Relaxed structures from a DFT study of Ti on Si's site at the Si core of the basal 90° Shockley partial in SiC (P63mc)

They can include metastable forms and reference structures, such as a clean host or a free molecule. Learned potentials proposed many of the starting structures, and made any amorphous part.

The defect in the dipole's cell (C448Si447Ti), relaxed in r2SCAN:
896
Lattice="19.5304 -20.1947 -1.4829 17.7455 20.1947 1.5496 0 0 12.3107" pbc="T T T"
C 7.011 -2.979 -0.085
Si 5.333 -2.253 -0.105
C 19.106 -17.97 -0.038
Si 20.904 -17.345 -0.037
C 20.985 -15.451 -0.012
C 15.692 -15.424 -0.017
Si 17.465 -14.801 -0.011
Si 22.777 -14.827 -0.005
C 17.5 -12.908 0.012
C 22.815 -12.921 0.022
Si 15.737 -12.276 0.013
Si 21.042 -12.286 0.02
Si 26.389 -12.314 0.046
C 10.43 -10.413 0.023
C 15.736 -10.396 0.032
C 21.052 -10.391 0.04
Si 13.963 -9.778 0.032
Si 19.272 -9.76 0.041
Si 24.619 -9.748 0.05
C 8.648 -7.951 0.004
Si 10.42 -7.356 0.037
C 31.813 -5.316 0.027
Si 6.934 -4.852 -0.034
Si 28.179 -4.575 0.037
C 33.737 -2.811 -0.009
C 28.169 -2.6 0.003
Si 31.968 -2.149 -0.024
C 26.399 -10.396 0.052
C 13.941 -7.9 0.051
C 19.25 -7.864 0.061
C 24.615 -7.831 0.066
C 29.973 -7.824 0.052
Si 15.696 -7.258 0.061
Si 21.021 -7.231 0.067
Si 26.399 -7.178 0.068
C 10.412 -5.507 0.061
C 15.644 -5.375 0.086
C 20.967 -5.34 0.09
C 26.383 -5.257 0.083
Si 12.138 -4.818 0.085
Si 17.391 -4.727 0.092
Si 22.736 -4.695 0.097
C 12.083 -2.933 0.133
C 17.276 -2.835 0.117
C 22.619 -2.802 0.129
Si 15.48 -2.218 0.126
Si 20.792 -2.186 0.122
Si 26.225 -2.075 0.135
C 20.575 -0.302 0.142
Si 18.767 0.323 0.131
Si 10.32 -2.407 0.156
C 15.253 -0.333 0.154
Si 13.426 0.279 0.199
Si 24.025 0.353 0.201
C 25.839 -0.207 0.308
C 9.896 -0.573 0.453
C 8.309 -0.558 1.1
C 29.623 -0.195 1.305
C 4.437 -2.875 1.446
Si 7.89 -2.391 1.441
Si 2.714 -2.213 1.449
C 2.932 -0.318 1.409
Si 4.76 0.293 1.363
Si 31.414 0.387 1.423
C 4.939 2.184 1.428
Si 6.778 2.768 1.437
Si 18.249 -17.333 1.503
C 23.658 -15.471 1.53
C 18.331 -15.441 1.525
Si 14.836 -14.776 1.526
Si 20.112 -14.812 1.53
C 14.858 -12.894 1.548
Si 13.093 -12.272 1.549
Si 7.767 -7.35 1.537
C 7.779 -5.494 1.52
C 31 -2.759 1.529
Si 34.671 -2.185 1.523
Si 29.209 -2.051 1.502
C 34.882 -0.291 1.486
Si 36.686 0.333 1.497
C 31.592 2.275 1.494
Si 33.365 2.882 1.508
Si 28.183 3.017 1.531
C 6.82 4.677 1.494
C 28.179 4.866 1.538
Si 29.951 5.45 1.537
Si 10.429 10.439 1.544
C 15.8 12.31 1.53
C 21.099 12.285 1.533
Si 17.584 12.932 1.526
Si 22.871 12.887 1.534
Si 12.242 12.975 1.528
C 17.645 14.825 1.504
C 22.908 14.764 1.51
Si 14.1 15.486 1.502
Si 19.435 15.452 1.499
C 19.555 17.349 1.467
Si 17.812 17.996 1.468
C 20.152 -12.913 1.554
C 25.488 -12.945 1.577
Si 18.384 -12.283 1.555
Si 23.713 -12.295 1.567
C 13.088 -10.405 1.567
C 18.389 -10.394 1.575
C 23.725 -10.389 1.584
Si 11.313 -9.805 1.565
Si 16.613 -9.764 1.575
Si 21.942 -9.755 1.583
Si 27.291 -9.747 1.595
C 11.302 -7.944 1.576
C 16.588 -7.875 1.596
C 21.927 -7.851 1.603
C 27.296 -7.819 1.603
Si 13.054 -7.297 1.592
Si 18.351 -7.243 1.603
Si 23.706 -7.21 1.608
Si 29.079 -7.17 1.59
C 13.019 -5.424 1.62
C 18.294 -5.355 1.627
C 23.664 -5.311 1.63
C 29.093 -5.235 1.578
Si 9.542 -4.916 1.601
Si 14.751 -4.752 1.63
Si 20.052 -4.714 1.633
Si 30.925 -4.659 1.563
Si 25.445 -4.646 1.633
C 10.509 2.085 1.649
Si 12.302 2.77 1.648
Si 17.697 2.838 1.642
C 12.236 4.673 1.605
C 17.612 4.727 1.612
C 22.917 4.76 1.612
Si 8.627 5.288 1.561
Si 14.019 5.332 1.604
Si 19.377 5.366 1.608
Si 24.659 5.436 1.599
C 8.636 7.22 1.555
C 13.991 7.24 1.579
C 19.338 7.258 1.583
C 24.639 7.308 1.582
C 29.956 7.32 1.557
Si 12.203 7.865 1.57
Si 17.557 7.88 1.579
Si 22.866 7.897 1.58
Si 28.182 7.925 1.561
C 12.206 9.779 1.551
C 17.55 9.772 1.557
C 22.855 9.769 1.561
Si 15.776 10.408 1.551
Si 21.088 10.398 1.555
Si 26.397 10.38 1.564
C 9.557 -3.086 1.666
C 14.651 -2.859 1.663
C 19.933 -2.821 1.658
C 25.351 -2.745 1.672
Si 12.867 -2.26 1.682
Si 18.124 -2.201 1.658
Si 23.483 -2.163 1.675
C 17.918 -0.316 1.672
C 23.213 -0.289 1.732
Si 16.104 0.309 1.684
Si 21.413 0.339 1.688
C 15.935 2.202 1.651
C 21.229 2.23 1.66
Si 22.966 2.875 1.66
C 12.576 -0.377 1.764
C 26.482 2.342 1.75
Si 10.704 0.186 1.892
Si 26.636 0.516 1.919
Si 7.492 0.207 2.747
Si 28.846 0.539 2.82
C 5.62 -0.36 2.874
C 19.107 -17.97 3.039
Si 20.904 -17.345 3.04
Si 6.934 -4.852 3.044
C 7.011 -2.979 2.993
Si 5.333 -2.253 2.973
C 32.241 -0.263 2.975
Si 2.075 0.321 2.957
Si 34.039 0.349 3.019
C 7.685 2.105 2.967
C 2.243 2.213 2.979
C 34.21 2.239 3.045
C 29.026 2.388 3.047
Si 4.057 2.826 2.975
Si 30.779 2.942 3.045
Si 5.931 5.333 3.034
C 14.976 14.841 3.044
C 20.289 14.808 3.043
Si 22.07 15.422 3.04
Si 16.779 15.466 3.039
C 16.896 17.363 3.012
C 20.986 -15.451 3.065
C 15.693 -15.424 3.061
Si 17.466 -14.801 3.067
Si 22.778 -14.827 3.073
C 17.501 -12.908 3.089
C 22.815 -12.921 3.1
Si 15.738 -12.276 3.09
Si 21.042 -12.286 3.098
Si 26.389 -12.314 3.123
C 10.429 -10.415 3.1
C 15.736 -10.396 3.11
C 21.052 -10.391 3.118
C 26.399 -10.396 3.13
Si 13.963 -9.778 3.109
Si 19.272 -9.76 3.118
Si 24.619 -9.748 3.127
C 8.648 -7.95 3.082
C 13.941 -7.9 3.128
C 19.249 -7.864 3.139
C 24.615 -7.831 3.144
C 29.973 -7.825 3.13
Si 10.42 -7.355 3.114
Si 15.696 -7.258 3.138
Si 21.021 -7.232 3.145
Si 26.399 -7.178 3.145
C 10.412 -5.507 3.139
C 31.813 -5.317 3.104
Si 28.18 -4.576 3.116
C 33.737 -2.811 3.068
C 28.17 -2.603 3.083
Si 31.969 -2.15 3.054
Si 9.544 2.693 3.139
C 9.527 4.627 3.118
C 14.934 4.711 3.149
C 25.543 4.829 3.137
C 30.816 4.816 3.07
Si 11.319 5.297 3.133
Si 16.707 5.354 3.146
Si 22.026 5.383 3.147
Si 27.299 5.464 3.088
C 11.31 7.221 3.111
C 16.67 7.253 3.121
C 21.993 7.268 3.122
C 27.294 7.326 3.097
Si 9.53 7.866 3.095
Si 14.883 7.873 3.115
Si 20.217 7.884 3.119
Si 25.519 7.916 3.112
C 9.537 9.789 3.083
C 14.881 9.773 3.093
C 20.206 9.768 3.098
C 25.511 9.775 3.105
Si 13.104 10.417 3.087
Si 18.437 10.404 3.092
Si 23.737 10.387 3.097
C 13.126 12.329 3.07
C 18.457 12.3 3.069
C 23.739 12.26 3.078
Si 14.92 12.945 3.065
Si 20.234 12.919 3.067
C 15.644 -5.375 3.164
C 20.966 -5.34 3.167
C 26.383 -5.257 3.16
Si 12.138 -4.818 3.162
Si 17.391 -4.727 3.17
Si 22.736 -4.696 3.176
C 12.083 -2.933 3.211
C 17.276 -2.835 3.195
C 22.618 -2.804 3.208
Si 10.32 -2.407 3.234
Si 15.48 -2.219 3.204
Si 20.79 -2.188 3.201
Si 26.223 -2.084 3.22
C 15.253 -0.333 3.231
C 20.572 -0.305 3.221
Si 18.765 0.323 3.21
C 13.243 2.171 3.2
C 18.595 2.215 3.188
C 23.861 2.256 3.199
Si 15.017 2.819 3.185
Si 20.344 2.853 3.189
Si 25.567 2.965 3.205
C 20.271 4.739 3.154
Si 13.426 0.279 3.277
Si 24.043 0.364 3.28
C 25.835 -0.234 3.397
C 9.896 -0.573 3.53
C 8.309 -0.558 4.178
C 29.633 -0.2 4.388
Si 4.76 0.293 4.441
C 4.437 -2.875 4.524
Si 7.89 -2.391 4.519
Si 2.714 -2.213 4.526
C 2.932 -0.318 4.487
Si 31.42 0.385 4.504
C 4.939 2.184 4.506
Si 6.778 2.768 4.515
C 19.555 17.349 4.545
Si 17.812 17.996 4.545
C 18.009 19.892 4.518
Si 18.251 -17.333 4.581
C 23.658 -15.471 4.608
C 18.332 -15.441 4.602
Si 14.836 -14.776 4.603
Si 20.113 -14.812 4.608
C 14.858 -12.894 4.625
C 20.152 -12.913 4.632
Si 13.092 -12.272 4.626
Si 18.384 -12.282 4.632
Si 23.713 -12.295 4.645
C 13.088 -10.405 4.644
Si 11.313 -9.806 4.642
Si 7.767 -7.349 4.614
C 7.779 -5.493 4.598
Si 30.926 -4.661 4.641
C 31.002 -2.761 4.607
Si 34.671 -2.185 4.601
Si 29.212 -2.054 4.581
C 34.883 -0.292 4.563
Si 36.686 0.333 4.575
C 31.597 2.273 4.575
Si 33.368 2.882 4.587
Si 28.169 3.017 4.602
C 6.82 4.677 4.571
C 28.179 4.866 4.615
Si 8.627 5.288 4.639
Si 29.949 5.45 4.613
C 8.636 7.22 4.633
C 29.954 7.319 4.634
Si 12.203 7.865 4.648
Si 28.18 7.921 4.637
C 12.206 9.779 4.628
C 17.549 9.772 4.634
C 22.856 9.767 4.639
Si 10.429 10.439 4.622
Si 15.775 10.408 4.628
Si 21.088 10.398 4.633
Si 26.398 10.382 4.642
C 15.8 12.31 4.607
C 21.099 12.284 4.611
Si 17.584 12.932 4.604
Si 22.871 12.888 4.611
Si 12.242 12.975 4.606
C 17.645 14.825 4.582
C 22.908 14.764 4.588
Si 14.1 15.485 4.58
Si 19.435 15.452 4.577
C 25.489 -12.945 4.655
C 18.389 -10.394 4.652
C 23.725 -10.39 4.662
Si 16.614 -9.764 4.653
Si 21.942 -9.755 4.661
Si 27.291 -9.747 4.672
C 11.302 -7.944 4.653
C 16.588 -7.875 4.674
C 21.927 -7.852 4.681
C 27.296 -7.819 4.68
Si 13.053 -7.297 4.669
Si 18.351 -7.243 4.681
Si 23.706 -7.212 4.686
Si 29.08 -7.171 4.668
C 13.018 -5.424 4.697
C 18.293 -5.355 4.704
C 23.664 -5.314 4.708
C 29.093 -5.237 4.656
Si 9.542 -4.916 4.679
Si 14.751 -4.752 4.707
Si 20.052 -4.715 4.711
Si 25.444 -4.65 4.712
C 9.557 -3.086 4.744
C 14.651 -2.859 4.74
C 19.931 -2.822 4.736
Si 18.123 -2.202 4.736
C 10.509 2.085 4.726
C 15.933 2.202 4.73
C 21.243 2.229 4.728
C 26.432 2.387 4.735
Si 12.302 2.77 4.726
Si 17.694 2.838 4.721
Si 22.98 2.876 4.729
C 12.236 4.673 4.682
C 17.611 4.727 4.691
C 22.918 4.761 4.689
Si 14.019 5.332 4.682
Si 19.375 5.367 4.687
Si 24.661 5.433 4.673
C 13.991 7.24 4.657
C 19.337 7.259 4.661
C 24.641 7.302 4.654
Si 17.557 7.881 4.656
Si 22.867 7.895 4.656
C 25.348 -2.753 4.753
Si 12.867 -2.26 4.76
Si 23.484 -2.16 4.751
C 12.576 -0.377 4.842
C 17.916 -0.317 4.75
C 23.215 -0.282 4.805
Si 16.103 0.309 4.762
Si 21.414 0.337 4.764
Si 10.704 0.186 4.97
Si 26.625 0.541 4.97
Si 7.492 0.207 5.824
Si 28.838 0.546 5.884
C 5.62 -0.36 5.952
Si 2.075 0.321 6.034
C 7.685 2.105 6.045
C 19.107 -17.97 6.118
Si 20.904 -17.345 6.118
C 20.986 -15.451 6.143
C 15.694 -15.424 6.137
Si 17.466 -14.801 6.144
Si 6.934 -4.852 6.122
C 7.011 -2.979 6.07
C 33.738 -2.812 6.146
Si 5.333 -2.253 6.051
Si 31.97 -2.151 6.132
C 32.244 -0.264 6.055
Si 34.041 0.349 6.098
C 2.243 2.213 6.057
C 34.214 2.239 6.122
C 29.016 2.393 6.116
Si 4.057 2.826 6.053
Si 30.775 2.943 6.118
C 30.815 4.816 6.146
Si 5.931 5.333 6.111
C 13.126 12.329 6.147
C 18.457 12.3 6.147
Si 14.92 12.945 6.143
Si 20.234 12.919 6.145
C 14.976 14.841 6.122
C 20.289 14.808 6.121
Si 22.07 15.423 6.117
Si 16.779 15.466 6.117
C 16.897 17.363 6.09
Si 22.778 -14.827 6.15
C 17.501 -12.907 6.167
C 22.815 -12.921 6.177
Si 15.738 -12.275 6.167
Si 21.042 -12.286 6.175
Si 26.389 -12.314 6.201
C 10.429 -10.415 6.177
C 15.737 -10.396 6.187
C 21.052 -10.391 6.195
C 26.399 -10.397 6.208
Si 13.963 -9.778 6.187
Si 19.272 -9.76 6.196
Si 24.619 -9.749 6.205
C 8.648 -7.949 6.159
C 13.941 -7.9 6.206
C 19.249 -7.864 6.216
C 24.615 -7.832 6.221
C 29.973 -7.825 6.208
Si 10.42 -7.355 6.191
Si 15.696 -7.258 6.216
Si 21.021 -7.232 6.223
Si 26.399 -7.18 6.223
C 10.412 -5.506 6.216
C 15.643 -5.375 6.241
C 20.966 -5.34 6.245
C 26.384 -5.26 6.238
C 31.813 -5.317 6.183
Si 12.139 -4.818 6.24
Si 17.391 -4.728 6.247
Si 28.179 -4.577 6.193
C 28.17 -2.603 6.158
Si 9.544 2.693 6.217
C 9.527 4.627 6.196
C 14.933 4.711 6.227
C 20.272 4.738 6.23
C 25.543 4.833 6.211
Si 11.319 5.297 6.211
Si 16.706 5.354 6.223
Si 22.027 5.383 6.223
Si 27.3 5.466 6.165
C 11.31 7.221 6.189
C 16.669 7.253 6.198
C 21.993 7.268 6.198
C 27.294 7.327 6.175
Si 9.53 7.866 6.173
Si 14.883 7.874 6.192
Si 20.218 7.885 6.196
Si 25.519 7.914 6.187
C 9.537 9.789 6.161
C 14.881 9.773 6.171
C 20.206 9.768 6.175
C 25.511 9.775 6.182
Si 13.104 10.417 6.165
Si 18.437 10.404 6.169
Si 23.738 10.387 6.175
C 23.739 12.26 6.156
Si 22.735 -4.695 6.253
C 12.083 -2.933 6.288
C 17.275 -2.835 6.272
C 22.617 -2.802 6.284
Si 10.32 -2.406 6.311
Si 15.48 -2.219 6.282
Si 20.79 -2.188 6.278
Si 26.224 -2.079 6.292
C 15.252 -0.334 6.309
C 20.572 -0.305 6.297
Si 18.766 0.323 6.287
C 13.242 2.171 6.278
C 18.6 2.215 6.263
C 23.864 2.259 6.271
Si 15.015 2.819 6.263
Si 20.351 2.852 6.26
Si 25.568 2.972 6.254
Si 13.425 0.279 6.354
Si 24.046 0.368 6.355
C 25.843 -0.223 6.463
C 9.896 -0.573 6.608
C 8.309 -0.558 7.255
C 29.623 -0.195 7.459
Si 4.76 0.293 7.519
C 4.437 -2.875 7.601
Si 7.89 -2.391 7.596
Si 2.714 -2.213 7.604
C 2.932 -0.318 7.564
C 34.884 -0.291 7.642
Si 31.416 0.386 7.578
C 4.939 2.184 7.583
C 31.6 2.274 7.645
Si 6.778 2.768 7.593
C 6.82 4.677 7.649
C 19.555 17.349 7.623
Si 17.812 17.996 7.623
C 18.009 19.892 7.596
Si 18.249 -17.333 7.659
C 23.658 -15.471 7.685
C 18.331 -15.441 7.68
Si 14.838 -14.774 7.68
Si 20.112 -14.812 7.685
C 14.86 -12.892 7.702
C 20.152 -12.913 7.709
C 25.489 -12.945 7.732
Si 13.094 -12.27 7.703
Si 18.384 -12.282 7.71
Si 23.713 -12.295 7.722
C 13.088 -10.404 7.721
C 18.388 -10.394 7.73
C 23.725 -10.39 7.739
Si 11.314 -9.804 7.718
Si 16.613 -9.764 7.731
Si 21.942 -9.755 7.739
C 11.302 -7.943 7.731
Si 7.767 -7.349 7.692
Si 13.054 -7.297 7.747
Si 29.08 -7.171 7.746
C 7.779 -5.494 7.675
C 29.093 -5.236 7.733
Si 30.925 -4.66 7.718
C 31 -2.759 7.684
Si 34.671 -2.185 7.679
Si 29.209 -2.051 7.656
Si 36.687 0.333 7.653
Si 33.37 2.882 7.661
Si 28.173 3.021 7.673
C 28.181 4.87 7.691
Si 8.627 5.288 7.716
Si 24.662 5.434 7.747
Si 29.951 5.452 7.69
C 8.636 7.22 7.711
C 13.991 7.24 7.734
C 19.336 7.259 7.738
C 24.641 7.304 7.729
C 29.955 7.321 7.712
Si 12.203 7.865 7.725
Si 17.556 7.881 7.734
Si 22.867 7.896 7.733
Si 28.18 7.922 7.715
C 12.206 9.779 7.706
C 17.549 9.772 7.712
C 22.856 9.768 7.717
Si 10.429 10.439 7.699
Si 15.775 10.408 7.706
Si 21.088 10.398 7.711
Si 26.398 10.383 7.719
C 15.8 12.31 7.685
C 21.099 12.284 7.688
Si 17.584 12.932 7.682
Si 22.871 12.888 7.689
Si 12.242 12.975 7.684
C 17.645 14.825 7.66
C 22.908 14.764 7.665
Si 14.1 15.485 7.657
Si 19.435 15.452 7.654
Si 27.291 -9.747 7.75
C 16.587 -7.875 7.752
C 21.927 -7.852 7.758
C 27.296 -7.819 7.758
Si 18.351 -7.243 7.758
Si 23.706 -7.212 7.763
C 13.019 -5.423 7.775
C 18.293 -5.355 7.782
C 23.664 -5.313 7.784
Si 9.542 -4.916 7.757
Si 14.751 -4.752 7.785
Si 20.052 -4.715 7.788
Si 25.444 -4.65 7.787
C 9.557 -3.086 7.821
C 14.651 -2.859 7.818
C 19.931 -2.822 7.813
C 25.348 -2.752 7.825
Si 12.867 -2.26 7.837
Si 18.123 -2.202 7.813
Si 23.484 -2.16 7.826
C 17.916 -0.317 7.827
Si 16.103 0.309 7.839
Si 21.415 0.337 7.84
C 10.509 2.085 7.804
C 15.933 2.202 7.806
C 21.244 2.229 7.803
C 26.434 2.39 7.776
Si 12.302 2.77 7.803
Si 17.695 2.838 7.796
Si 22.982 2.877 7.8
C 12.236 4.673 7.76
C 17.611 4.727 7.767
C 22.919 4.762 7.765
Si 14.019 5.332 7.76
Si 19.375 5.367 7.762
C 12.576 -0.377 7.92
C 23.215 -0.281 7.878
Si 10.704 0.186 8.048
Si 26.624 0.546 8.044
Si 7.492 0.207 8.902
C 5.62 -0.36 9.029
Si 28.838 0.555 8.959
C 7.011 -2.979 9.148
Si 5.333 -2.253 9.128
C 32.24 -0.262 9.131
Si 2.075 0.321 9.112
C 7.685 2.105 9.123
C 2.243 2.213 9.135
Si 4.057 2.826 9.13
C 19.106 -17.97 9.196
Si 20.904 -17.345 9.196
C 20.985 -15.451 9.221
C 15.692 -15.424 9.216
Si 17.465 -14.801 9.222
Si 22.777 -14.827 9.228
C 17.501 -12.907 9.245
Si 15.738 -12.275 9.245
C 8.648 -7.95 9.237
Si 6.935 -4.852 9.199
C 33.737 -2.811 9.224
C 28.169 -2.602 9.235
Si 31.969 -2.149 9.209
Si 34.039 0.349 9.175
C 34.211 2.24 9.2
C 29.036 2.4 9.179
Si 30.786 2.947 9.189
C 30.819 4.82 9.222
Si 5.931 5.333 9.189
Si 27.302 5.468 9.241
C 9.537 9.789 9.239
C 14.881 9.773 9.249
Si 13.104 10.417 9.242
Si 18.437 10.404 9.247
C 13.126 12.329 9.225
C 18.457 12.3 9.224
C 23.739 12.261 9.233
Si 14.92 12.945 9.221
Si 20.234 12.919 9.222
C 14.976 14.841 9.2
C 20.289 14.808 9.199
Si 22.07 15.423 9.195
Si 16.779 15.466 9.195
C 16.897 17.363 9.168
C 22.815 -12.921 9.255
Si 21.042 -12.286 9.253
Si 26.389 -12.314 9.279
C 10.43 -10.412 9.253
C 15.736 -10.396 9.265
C 21.052 -10.391 9.273
C 26.399 -10.396 9.286
Si 13.963 -9.778 9.265
Si 19.272 -9.76 9.274
Si 24.619 -9.748 9.283
C 13.941 -7.9 9.284
C 19.249 -7.864 9.294
C 24.615 -7.831 9.299
C 29.973 -7.824 9.285
Si 10.42 -7.356 9.27
Si 15.696 -7.258 9.293
Si 21.021 -7.232 9.3
Si 26.399 -7.178 9.301
C 10.412 -5.507 9.294
C 15.643 -5.375 9.319
C 20.966 -5.34 9.323
C 26.383 -5.257 9.316
C 31.813 -5.316 9.26
Si 12.138 -4.818 9.318
Si 17.391 -4.727 9.325
Si 22.736 -4.696 9.329
Si 28.179 -4.576 9.27
C 18.597 2.215 9.337
C 23.867 2.258 9.344
Si 9.544 2.693 9.294
Si 15.016 2.819 9.34
Si 20.346 2.853 9.332
Si 25.573 2.971 9.302
C 9.527 4.627 9.274
C 14.933 4.711 9.305
C 20.271 4.739 9.305
C 25.545 4.833 9.284
Si 11.319 5.297 9.289
Si 16.707 5.354 9.301
Si 22.025 5.384 9.298
C 11.31 7.221 9.266
C 16.67 7.253 9.276
C 21.992 7.269 9.275
C 27.294 7.329 9.253
Si 9.53 7.866 9.25
Si 14.883 7.873 9.27
Si 20.217 7.885 9.273
Si 25.519 7.919 9.262
C 20.206 9.769 9.253
C 25.512 9.778 9.258
Si 23.737 10.388 9.252
C 12.083 -2.933 9.366
C 17.276 -2.835 9.35
C 22.618 -2.803 9.359
Si 10.32 -2.407 9.389
Si 15.48 -2.219 9.359
Si 20.79 -2.188 9.355
Si 26.222 -2.083 9.364
C 15.253 -0.333 9.387
C 20.572 -0.304 9.374
Si 13.426 0.279 9.432
Si 18.766 0.323 9.364
Si 24.045 0.364 9.43
C 13.243 2.171 9.355
C 25.836 -0.233 9.532
C 9.896 -0.573 9.686
C 8.309 -0.558 10.333
C 29.622 -0.192 10.534
C 2.932 -0.318 10.642
Si 4.76 0.293 10.596
Si 18.249 -17.333 10.737
C 4.437 -2.875 10.679
Si 7.89 -2.391 10.674
Si 2.714 -2.213 10.682
Si 29.209 -2.049 10.732
C 34.882 -0.291 10.719
Si 36.686 0.333 10.731
Si 31.414 0.388 10.655
C 4.939 2.184 10.661
C 31.593 2.276 10.726
Si 6.778 2.768 10.67
Si 33.366 2.883 10.741
Si 28.194 3.021 10.736
C 6.82 4.677 10.727
C 17.645 14.825 10.737
C 22.908 14.764 10.743
Si 14.1 15.486 10.735
Si 19.435 15.452 10.732
C 19.555 17.349 10.7
Si 17.812 17.996 10.701
C 18.009 19.892 10.674
C 23.658 -15.471 10.763
C 18.331 -15.441 10.758
Si 14.836 -14.776 10.758
Si 20.112 -14.812 10.763
C 14.858 -12.894 10.781
C 20.152 -12.913 10.787
C 25.488 -12.945 10.81
Si 13.093 -12.271 10.782
Si 18.384 -12.283 10.788
Si 23.713 -12.295 10.8
C 13.088 -10.405 10.8
C 18.388 -10.394 10.808
C 23.725 -10.389 10.817
Si 11.313 -9.805 10.797
Si 16.613 -9.764 10.809
Si 21.942 -9.755 10.816
Si 27.291 -9.747 10.828
C 11.302 -7.944 10.809
C 16.588 -7.875 10.829
C 21.927 -7.851 10.836
C 27.296 -7.819 10.836
Si 7.767 -7.35 10.77
Si 13.053 -7.297 10.825
Si 18.351 -7.243 10.836
Si 23.706 -7.211 10.841
Si 29.079 -7.17 10.823
C 7.779 -5.494 10.753
C 29.092 -5.235 10.811
Si 9.542 -4.917 10.834
Si 30.924 -4.659 10.796
C 30.999 -2.758 10.761
Si 34.671 -2.185 10.756
C 26.496 2.342 10.759
C 12.236 4.673 10.838
C 17.612 4.727 10.845
C 22.917 4.762 10.841
C 28.185 4.87 10.766
Si 8.627 5.288 10.794
Si 14.019 5.332 10.837
Si 19.377 5.366 10.841
Si 24.658 5.444 10.816
Si 29.954 5.453 10.766
C 8.636 7.22 10.788
C 13.991 7.24 10.812
C 19.338 7.259 10.816
C 24.637 7.314 10.799
C 29.957 7.322 10.788
Si 12.203 7.865 10.803
Si 17.557 7.88 10.812
Si 22.865 7.899 10.809
Si 28.183 7.926 10.791
C 12.206 9.779 10.784
C 17.55 9.772 10.79
C 22.854 9.77 10.794
Si 10.429 10.439 10.777
Si 15.776 10.408 10.784
Si 21.087 10.399 10.788
Si 26.397 10.381 10.797
C 15.8 12.31 10.763
C 21.099 12.285 10.766
Si 17.584 12.932 10.76
Si 22.871 12.888 10.767
Si 12.242 12.975 10.762
C 13.018 -5.424 10.853
C 18.294 -5.355 10.86
C 23.664 -5.312 10.862
Si 14.751 -4.752 10.863
Si 20.053 -4.714 10.866
Si 25.445 -4.647 10.866
C 9.557 -3.086 10.899
C 14.651 -2.859 10.896
C 19.933 -2.821 10.891
C 25.35 -2.748 10.905
Si 12.867 -2.26 10.915
Si 18.124 -2.201 10.891
Si 23.484 -2.163 10.902
C 17.918 -0.316 10.905
Si 16.104 0.309 10.917
Si 21.415 0.339 10.916
C 10.509 2.085 10.882
C 15.935 2.202 10.884
C 21.232 2.231 10.871
Si 12.302 2.77 10.881
Si 17.697 2.838 10.874
Si 22.97 2.877 10.869
C 12.576 -0.377 10.998
C 23.215 -0.289 10.951
Si 10.705 0.186 11.125
Si 26.635 0.525 11.104
Si 7.492 0.207 11.98
Si 28.837 0.545 12.042
C 5.62 -0.36 12.107
C 32.239 -0.262 12.208
Si 2.075 0.321 12.19
C 7.685 2.105 12.2
C 2.243 2.213 12.213
Si 4.057 2.826 12.208
C 16.896 17.363 12.246
Si 34.038 0.349 12.253
C 34.21 2.24 12.278
C 29.012 2.393 12.269
Si 30.773 2.944 12.273
C 30.814 4.817 12.302
Si 5.931 5.333 12.267
Si 27.309 5.476 12.317
C 11.31 7.221 12.344
C 27.305 7.337 12.329
Si 9.53 7.866 12.328
Si 14.884 7.873 12.348
Si 25.52 7.907 12.342
C 9.537 9.789 12.317
C 14.881 9.773 12.326
C 20.206 9.768 12.331
C 25.511 9.771 12.337
Si 13.104 10.417 12.32
Si 18.437 10.404 12.325
Si 23.738 10.386 12.33
C 13.126 12.329 12.303
C 18.457 12.3 12.302
C 23.739 12.26 12.311
Si 14.92 12.945 12.298
Si 20.234 12.919 12.3
C 14.976 14.841 12.277
C 20.289 14.808 12.276
Si 22.07 15.422 12.273
Si 16.779 15.466 12.272
C 13.243 2.171 12.433
C 18.6 2.216 12.418
C 23.752 2.208 12.428
Si 9.544 2.693 12.372
Si 15.017 2.819 12.418
Si 20.351 2.851 12.415
Ti 25.584 2.928 12.409
C 9.527 4.627 12.351
C 14.934 4.711 12.383
C 20.273 4.738 12.385
C 25.543 4.921 12.356
Si 11.32 5.297 12.367
Si 16.708 5.354 12.379
Si 22.028 5.382 12.378
C 16.67 7.253 12.354
C 21.996 7.269 12.354
Si 20.219 7.884 12.351
C 18.009 19.892 13.751
